Relaxed surfaces of Co2SiO4 (I-42d)

Miller indices refer to the conventional cell with roughly a = 7.0 Å, c = 6.5 Å. A slab's termination, or an adsorbate's site, needn't be the most stable one. Unless it was free, the lattice is the bulk crystal's, which may come from another functional.

A (110) slab (12 Co, 24 O and 6 Si atoms), relaxed in r2SCAN:
42
Lattice="5.9186 0 0 -2.3686 5.424 0 0 0 28.4309" pbc="T T F"
O -1.26 5.285 6.962
O 4.381 0.38 7.359
Co 0.36 4.993 7.761
Si 3.462 5.386 8.013
Co 4.136 2.107 8.542
O 3.545 3.983 8.924
O -0.076 1.234 9.083
O 0.718 4.128 9.498
O 2.7 1.255 9.58
Co 1.126 2.311 10.098
Si 0.59 5.376 10.546
Co 3.503 4.454 10.86
O 4.317 0.135 11.429
O -0.693 5.167 11.531
O 0.57 2.461 11.989
O 3.171 2.89 12.049
Co 4.731 1.754 12.501
Si 1.839 2.705 12.992
Co -0.17 4.986 13.433
O 1.491 4.022 13.896
O 2.103 1.445 14.003
O 5.063 1.445 14.426
O -1.469 4.022 14.534
Co 2.79 4.986 14.996
Si -1.12 2.705 15.438
Co 1.772 1.753 15.928
O 3.53 2.461 16.441
O 0.212 2.89 16.38
O 2.267 5.167 16.899
O 1.358 0.135 17.001
Co 0.545 4.454 17.569
Si 3.55 5.377 17.883
Co 4.086 2.311 18.331
O -0.258 1.256 18.849
O 3.677 4.129 18.931
O 2.884 1.235 19.347
O 0.586 3.983 19.505
Co 1.177 2.108 19.888
Si 0.504 5.386 20.416
Co 3.32 4.993 20.669
O 1.423 0.379 21.07
O 1.699 5.284 21.468

A (101) slab (24 Co, 48 O and 12 Si atoms), relaxed in r2SCAN:
84
Lattice="7.0035 0 0 0 9.5432 0 0 0 28.2921" pbc="T T F"
Co 1.601 5.986 7.683
O 2.145 8.039 7.9
O 5.736 3.628 8.001
Co 1.765 0.38 8.06
O 1.377 3.968 8.154
Co 5.232 5.351 8.342
O 4.886 8.219 8.288
O 0.208 1.431 8.379
O 6.906 6.313 8.417
O 3.342 1.287 8.461
O 3.412 5.989 8.526
Si 0.081 3.055 8.652
Si 3.488 7.665 8.781
Co 5.887 0.069 9.14
Co 2.309 4.602 9.737
Si 3.533 1.738 9.99
Si 6.951 6.704 10.012
O 3.67 3.361 10.246
O 0.032 8.309 10.236
O 0.019 3.293 10.309
O 3.26 7.985 10.375
O 4.919 1.075 10.569
O 5.533 6.073 10.582
O 1.232 5.947 10.681
O 2.198 1.253 10.834
Co 5.346 4.094 10.972
Co 1.703 8.927 11.058
Co 4.525 7.376 11.738
Co 1.085 2.536 11.775
Co 5.274 0.981 12.488
Co 1.701 5.76 12.58
O 2.166 3.856 12.781
O 5.59 8.614 12.845
O 4.878 3.986 12.892
O 1.304 8.744 12.968
O 3.373 6.614 13.136
O 6.934 1.805 13.188
O 3.623 1.685 13.32
O 0.015 6.449 13.298
Si 3.522 3.305 13.517
Si 6.951 8.061 13.567
Co 2.366 0.396 14.121
Co 5.867 5.116 14.172
Si 3.449 6.994 14.725
Si 0.02 2.206 14.775
O 0.121 3.827 14.972
O 3.517 8.605 14.994
O 3.433 3.706 15.104
O 6.875 8.44 15.156
O 4.806 6.311 15.324
O 1.377 1.525 15.4
O 2.088 6.44 15.447
O 5.668 1.655 15.511
Co 5.203 9.295 15.712
Co 1.772 4.53 15.804
Co 4.587 2.975 16.517
Co 1.024 7.678 16.554
Co 5.205 6.127 17.234
Co 1.844 1.418 17.32
O 5.7 4.258 17.458
O 4.734 9.107 17.611
O 1.417 4.436 17.723
O 2.031 8.981 17.71
O 6.762 7.07 17.917
O 0.168 2.15 18.046
O 3.521 2.218 17.983
O 3.533 6.746 18.056
Si 0.031 3.774 18.302
Si 3.449 8.35 18.28
Co 5.811 0.91 18.555
Co 2.386 5.442 19.152
Si 6.99 7.39 19.512
Si 3.583 2.456 19.64
O 6.843 4.225 19.831
O 6.914 9.065 19.766
Co 1.731 0.161 19.95
O 3.709 4.081 19.913
O 3.404 8.742 19.875
O 1.384 6.836 20.004
O 4.879 1.544 20.138
Co 5.266 5.131 20.232
O 2.234 1.883 20.291
O 5.646 7.016 20.392
Co 5.102 9.069 20.609

A (112) slab (16 Co, 32 O and 8 Si atoms), relaxed in r2SCAN with the first 22 atoms held:
56
Lattice="5.9186 0 0 0 9.9045 0 0 0 25.6975" pbc="T T F"
O 5.845 3.937 10.711
O 2.886 8.443 10.711
Si 1.181 4.952 10.98
Si 4.141 7.428 10.98
O 2.531 4.05 11.188
O 5.49 8.331 11.188
O 0.832 5.855 12.3
O 3.791 6.526 12.3
O 3.212 1.015 12.434
O 0.253 1.461 12.434
Co 2.894 2.931 12.765
Co 5.853 9.449 12.765
Co 5.091 5.408 13.263
Co 2.132 6.973 13.263
O 4.661 3.491 13.423
O 1.701 8.889 13.423
Si 2.956 0 13.692
Si 5.916 2.476 13.692
O 1.346 3.379 13.9
O 4.306 9.002 13.9
O 2.607 0.903 15.012
O 5.566 1.573 15.012
O 3.014 1.801 6.962
O 0.117 1.321 7.29
Co 5.555 3.061 7.606
Co 2.47 0.122 7.722
O 1.432 3.888 7.936
O 4.156 9.214 7.89
Si 2.599 2.745 8.162
Si 5.471 0.146 8.269
O 3.905 3.805 8.42
O 0.884 9.085 8.445
Co 2.678 5.452 8.479
O 2.231 1.795 9.488
O 5.124 0.917 9.717
O 4.184 6.394 9.687
O 1.396 6.02 9.763
Co 1.114 7.961 9.994
Co 4.145 4.586 10.317
Co 3.404 0.458 10.5
Co 0.543 2.028 10.549
O 4.482 5.965 15.025
O 1.579 6.416 15.117
Co 0.955 0.055 15.549
Co 1.444 4.52 15.533
Co 3.858 2.216 15.595
Co 4.331 7.871 15.614
O 3.185 3.884 16.177
O 0.143 8.402 16.279
O 2.66 8.533 16.288
Si 4.363 5.011 16.354
Si 1.491 7.439 16.431
O 5.778 4.188 16.612
O 4.244 5.945 17.657
O 1.486 6.614 17.809
Co 0.094 5.543 18.145
